Relaxed surfaces of Zr15Mg4O34 (P-1)

Miller indices refer to the conventional cell with roughly a = 8.0 Å, b = 9.5 Å, c = 9.4 Å, alpha = 87.0°, beta = 115.7°, gamma = 74.8°. A slab's termination, or an adsorbate's site, needn't be the most stable one. Unless it was free, the lattice is the bulk crystal's, which may come from another functional.

A (1-10) slab (12 Mg, 102 O and 45 Zr atoms), relaxed in r2SCAN with the first 81 atoms held:
159
Lattice="9.3442 0 0 -2.6794 13.5291 0 0 0 30.674" pbc="T T F"
O 0.742 3.735 11.724
Zr -0.886 7.778 11.823
O 4.189 5.134 11.911
O 6.709 2.473 11.973
O 4.152 10.046 12.026
Mg 5.334 6.725 12.097
Zr 8.069 4.337 12.287
O 8.989 0.806 12.363
O 3.353 1.591 12.435
O 6.51 8.28 12.382
Zr 2.066 5.551 12.559
O 2.955 7.477 12.692
Zr 4.675 3.251 12.772
O -0.013 6.07 12.927
O 3.364 12.83 12.884
Zr 1.356 2.12 13.04
O 0.396 11.424 13.119
Zr 1.285 13.349 13.252
O 2.678 3.78 13.376
O 6.386 4.565 13.448
O 6.186 10.62 13.43
Zr 7.305 1.034 13.524
Mg -1.982 12.175 13.714
O 8.666 2.898 13.838
O -0.801 8.854 13.785
O 1.842 0.237 13.9
Zr 4.237 11.122 13.988
O 5.289 1.637 14.087
O 2.482 9.986 14.167
O 5.102 6.957 14.292
Zr 6.596 8.52 14.477
O 5.453 12.832 14.539
O 2.256 6.054 14.65
Zr 3.1 7.945 14.702
Zr 0.486 10.162 14.718
O 1.556 2.445 15.145
O 4.733 9.312 15.087
Mg 0.2 6.51 15.169
Zr 6.031 5.371 15.337
O 7.54 6.812 15.318
O 1.255 12.968 15.276
O 4.522 3.931 15.356
O -1.217 11.304 15.398
Mg 2.517 4.233 15.505
O 1.161 8.297 15.529
O 7.328 1.43 15.587
Zr 2.231 0.58 15.956
Zr -0.382 2.798 15.972
O 0.461 4.689 16.024
O 3.929 11.44 16.135
Zr 5.466 2.222 16.197
O 6.959 3.785 16.382
O 0.235 0.756 16.507
O 6.772 9.106 16.587
Zr 5.145 13.149 16.686
O 3.396 7.844 16.836
O 0.875 10.505 16.774
O 3.518 1.888 16.889
Mg 2.02 12.096 16.96
O 5.876 0.122 17.244
O 5.675 6.177 17.226
Zr 4.756 9.708 17.15
O 0.04 6.963 17.297
Zr -1.247 10.922 17.422
Zr 1.361 8.622 17.634
O -0.359 12.848 17.555
O 2.73 4.672 17.747
O 6.018 11.441 17.79
Zr 7.387 7.491 17.902
O -0.238 3.266 17.982
Zr 0.651 5.191 18.115
O -0.636 9.151 18.239
O 5.552 2.462 18.292
O 3.073 9.936 18.311
Zr 3.992 6.405 18.387
O 7.909 0.696 18.648
Mg 6.728 4.017 18.577
O 5.352 8.269 18.701
O 7.873 5.608 18.763
Zr 3.603 2.964 18.851
O 1.975 7.008 18.95
O 3.581 9.388 7.385
O 0.304 8.492 7.55
O 6.659 7.296 8.214
Zr 1.775 9.709 8.17
O 3.894 6.175 8.267
O -0.055 4.992 8.508
Zr 4.633 8.022 8.488
Zr -1.348 8.949 8.763
Mg 1.146 6.607 8.891
O -0.089 10.664 8.909
O 2.442 3.544 8.95
O 5.91 4.301 8.975
O 6.053 9.707 9.146
Zr 7.494 5.64 9.196
O 2.331 8.169 9.262
O 8.471 1.626 9.393
O 5.569 0.724 9.679
Zr 0.611 3.224 9.672
Zr 3.778 4.794 9.706
O -0.528 7.327 9.798
Zr 6.437 2.46 9.895
O 2.279 10.671 10.057
O 8.029 3.888 10.336
Mg 3.579 1.179 10.408
O 1.551 1.375 10.409
Zr 9.273 0.072 10.537
O 2.048 5.77 10.505
O 4.579 7.79 10.494
O 5.133 12.178 10.538
Mg 3.133 12.468 10.601
O 4.516 2.961 10.68
O -1.389 9.525 10.789
Zr 0.248 10.974 10.983
O 1.131 12.847 11.14
Zr 2.842 8.813 11.16
Zr 6.045 10.351 11.16
O 7.164 6.036 11.262
O -1.718 11.954 11.282
O 0.863 9.018 11.643
O 1.854 1.724 19.031
O 4.898 4.707 19.412
O 1.756 12.317 19.392
Zr 6.016 0.392 19.514
Zr -0.125 1.93 19.514
O -1.093 11.425 19.534
Zr -0.21 13.298 19.691
O 4.106 1.217 19.885
O 7.546 7.782 19.994
Zr 2.789 10.671 20.137
Mg 6.249 11.804 20.072
O 4.249 12.094 20.136
O 7.482 2.953 20.18
O 0.669 4.972 20.169
O 4.033 6.854 20.338
O 1.166 9.367 20.265
Mg -0.862 9.563 20.266
O 0.438 0.071 20.617
Zr 5.624 8.282 20.779
O 3.245 3.415 20.876
Zr -1.061 5.948 20.968
Zr 2.106 7.518 21.002
O 6.493 10.019 20.995
O 3.591 9.116 21.281
O 0.387 2.573 21.412
O 6.009 1.035 21.528
Zr 4.568 5.102 21.478
O 6.152 6.442 21.699
O 0.275 7.198 21.724
O 2.806 0.078 21.765
Mg 1.571 4.136 21.783
Zr 4.065 1.793 21.911
Zr 7.428 2.721 22.186
O 2.772 5.75 22.166
O 8.167 4.567 22.407
Zr 0.943 1.033 22.504
O 5.403 3.446 22.46
O 2.413 2.25 23.124
O 8.48 1.354 23.289

A (10-1) slab (8 Mg, 68 O and 30 Zr atoms), relaxed in r2SCAN with the first 40 atoms held:
106
Lattice="9.4269 0 0 2.5453 9.1718 0 0 0 29.2243" pbc="T T F"
O 7.343 7.647 12.042
O 1.287 3.191 12.168
Mg 9.162 8.607 12.172
O 7.047 1.371 12.6
Zr 10.86 5.309 12.642
O 3.47 6.056 12.649
Zr 8.69 2.628 12.694
O 6.238 5.637 13.135
O 5.498 9.1 13.22
Zr 2.591 2.089 13.392
O 4.716 2.789 13.42
O 10.706 7.396 13.362
Zr 3.403 8.096 13.39
O 0.497 1.085 13.562
O 9.183 4.547 13.647
O 2.525 4.129 14.133
Zr 4.561 4.876 14.14
Zr 6.731 7.557 14.088
O 8.374 8.814 14.182
Mg 6.259 1.578 14.61
O 4.708 6.993 14.614
O 8.078 2.538 14.74
O 8.127 6.531 15.217
Zr 9.861 7.753 15.333
O 2.243 1.656 15.373
O 2.747 8.376 15.448
O 6.24 4.332 15.518
Zr 8.29 4.522 15.523
Zr 9.477 1.337 15.824
O 7.512 0.493 16.029
O 3.888 5.078 16.107
O 6.224 8.22 16.199
O 5.225 1.916 16.327
Mg 2.103 4.26 16.268
O 10.668 6.114 16.285
O 9.795 3.346 16.444
Zr 4.282 7.364 16.651
Zr 3.449 1.013 16.946
Zr 5.161 3.834 17.241
O 9.075 7.851 17.448
O 5.54 5.32 7.386
O 5.295 1.815 7.498
Mg 3.435 1.223 7.968
O 6.779 8.643 7.959
O 8.192 0.493 8.124
Zr 6.759 6.667 8.222
O 8.837 7.189 8.357
Zr 5.255 3.641 8.466
Zr 6.262 0.295 8.648
O 3.301 3.101 8.658
O 9.976 4.134 8.984
O 2.64 7.04 9.161
O 7.379 5.033 9.289
O 2.057 0.753 9.359
O 6.569 2.335 9.524
Zr 10.239 6.177 9.477
Mg 8.263 3.291 9.578
Zr 11.919 9.089 9.623
Zr 1.794 2.933 10.084
O 5.782 6.977 10.071
O 10.16 8.446 10.42
O 5.164 0.518 10.475
O 9.335 1.898 10.525
O 5.01 4.269 10.539
Mg 3.869 6.083 10.577
O 2.196 4.992 10.734
Zr 5.792 8.952 11.016
Zr 7.126 5.699 11.278
O 9.238 5.901 11.269
O 3.324 1.88 11.42
Zr 5.569 2.415 11.406
O 3.759 8.384 11.377
O 7.397 3.678 11.578
Mg 7.317 6.888 17.526
O 1.694 0.118 17.581
O 8.227 5.076 17.59
O 3.239 2.971 17.716
O 8.803 1.553 17.845
O 5.48 6.138 17.81
Zr 6.872 0.711 17.986
O 6.683 2.822 18.442
Zr 10.545 6.631 18.374
O 3.128 6.93 18.393
O 4.744 0.463 18.558
Zr 9.087 3.426 18.605
O 1.354 4.626 18.606
O 10.706 8.691 19.129
O 4.792 4.213 19.246
O 7.022 7.103 19.547
Mg 0.748 0.345 19.649
O 1.111 2.354 19.791
Zr 2.765 3.548 19.775
Zr 4.659 6.317 19.833
O 4.944 8.43 20.329
Zr 6.129 3.206 20.389
O 8.068 4.029 20.373
O 9.73 6.586 20.353
Zr 4.238 0.069 20.47
O 6.514 1.145 20.537
O 3.106 5.344 20.648
O 4.048 2.143 20.76
Zr 7.811 6.119 20.959
Zr 10.076 8.597 21.064
O 5.964 5.227 21.269
O 11.775 9.08 21.55
O 7.941 8.068 21.793

A (111) slab (12 Mg, 102 O and 45 Zr atoms), relaxed in r2SCAN with the first 61 atoms held:
159
Lattice="10.8599 0 0 3.2822 12.4617 0 0 0 28.5884" pbc="T T F"
O 2.338 1.854 11.787
Mg 9.14 2.098 11.782
O 2.518 9.078 12.003
O 8.227 10.809 12.043
Zr 12.359 10.929 11.96
Zr 9.247 8.958 12.085
Mg 9.183 5.328 12.264
O 5.125 5.572 12.259
O 9.925 0.351 12.463
O 10.278 3.506 12.697
Zr 6.37 3.741 12.7
Zr 9.495 12.436 12.732
O 2.34 6.752 12.964
O 10.66 7.713 12.999
Zr 6.203 7.197 13.109
O 4.948 9.147 13.051
O 10.575 10.679 13.061
O 4.896 11.997 13.06
O 7.323 1.841 13.159
O 4.449 3.228 13.237
Zr 6.489 10.705 13.219
O 1.791 4.089 13.312
O 7.335 5.393 13.422
O 7.572 8.836 13.501
Mg 2.996 1.849 13.643
Zr 3.514 5.147 13.57
O 4.259 0.074 13.722
Zr 3.118 8.524 14.008
O 13.136 10.632 13.964
Zr 0 0 14.294
O 9.668 5.557 14.254
O 4.474 6.904 14.335
O 1.006 1.83 14.624
Zr 11.024 3.938 14.58
Mg 11.146 10.613 14.946
O 9.883 12.388 14.866
Zr 10.628 7.314 15.019
O 6.571 3.626 15.087
O 6.807 7.069 15.167
O 12.351 8.373 15.277
Zr 7.653 1.757 15.37
O 9.693 9.233 15.351
O 6.819 10.621 15.43
O 9.246 0.464 15.529
O 3.567 1.783 15.527
O 9.194 3.314 15.538
Zr 7.939 5.265 15.479
O 3.482 4.748 15.589
O 11.802 5.71 15.624
Zr 4.647 0.026 15.856
Zr 7.772 8.721 15.888
O 3.864 8.955 15.892
O 4.217 12.111 16.126
O 9.017 6.889 16.329
Mg 4.959 7.134 16.325
O 5.915 1.653 16.546
Zr 4.896 3.503 16.503
Zr 1.783 1.533 16.628
O 11.624 3.383 16.585
Mg 5.002 10.364 16.806
O 11.804 10.608 16.801
O 12.235 5.717 7.575
O 6.427 11.304 7.609
O 2.901 9.312 7.669
O 8.974 0.533 7.819
Mg 2.437 0.604 7.838
O 3.314 2.411 8.036
O 0.542 0.466 8.193
Zr 2.637 7.391 8.238
O 3.913 5.789 8.257
Zr 13.369 11.19 8.297
O 9.166 4.026 8.4
Zr 2.632 4.229 8.44
O 6.378 2.092 8.538
O 9.167 7.029 8.584
O 11.412 10.749 8.612
Zr 10.106 2.082 8.719
Zr 10.537 5.634 8.821
O 11.611 3.621 9.03
O 8.685 12.234 9.042
Zr 7.362 0.24 9.131
Mg 10.403 9.084 9.115
O 6.67 5.707 9.248
O 11.717 7.533 9.206
O 5.933 8.991 9.165
Zr 7.083 10.873 9.322
Zr 7.271 3.753 9.418
Zr 7.412 7.54 9.648
Zr 4.676 1.748 9.693
O 2.949 0.392 9.773
O 8.561 9.344 9.832
O 8.492 1.913 9.902
O 3.264 7.506 10.149
Mg 4.745 5.595 10.235
O 5.395 3.641 10.349
O 3.09 11.069 10.258
O 2.757 4.522 10.439
O 10.94 1.83 10.6
Zr 4.543 9.089 10.822
O 10.928 5.576 10.889
O 11.033 9.188 10.987
O 10.96 12.132 11.045
Zr 1.384 0.226 11.083
O 5.842 7.626 11.146
O 5.717 10.766 11.063
Zr 1.14 3.523 11.347
O 7.959 3.96 11.322
O 5.442 1.221 11.37
Zr 12.119 7.477 11.355
O 8.394 7.166 11.474
O 5.749 5.295 17.114
Zr 2.023 4.984 17.233
Zr 13.002 8.939 17.241
O 8.7 11.241 17.218
O 6.183 8.501 17.266
O 8.3 4.836 17.442
O 3.182 0.329 17.543
O 8.425 1.696 17.525
Zr 12.758 12.235 17.505
O 3.109 3.274 17.602
O 3.214 6.886 17.7
Zr 9.599 3.373 17.766
O 3.203 10.632 17.988
O 11.385 7.94 18.149
O 8.747 8.821 18.239
O 11.052 1.393 18.33
O 10.878 4.955 18.44
Mg 9.397 6.867 18.353
O 5.65 10.549 18.686
O 5.581 3.117 18.756
O 11.193 12.07 18.815
Zr 6.73 4.921 18.941
Zr 9.467 10.714 18.895
Zr 6.871 8.709 19.171
Zr 7.059 1.588 19.267
O 7.472 6.755 19.34
O 8.209 3.47 19.423
O 2.425 4.928 19.382
O 5.457 0.228 19.546
Mg 3.739 3.378 19.474
Zr 6.78 12.221 19.458
O 2.531 8.841 19.559
Zr 3.605 6.828 19.768
Zr 4.036 10.38 19.869
O 2.73 1.712 19.977
O 4.975 5.433 20.004
Zr 11.51 8.232 20.148
O 7.764 10.37 20.05
O 4.976 8.436 20.188
Zr 0.773 1.271 20.292
O 10.229 6.673 20.331
Zr 11.505 5.07 20.35
O 13.6 11.995 20.395
O 10.828 10.05 20.552
O 5.168 11.929 20.769
Mg 11.706 11.858 20.75
O 11.241 3.15 20.92
O 7.715 1.158 20.979
O 1.907 6.745 21.013
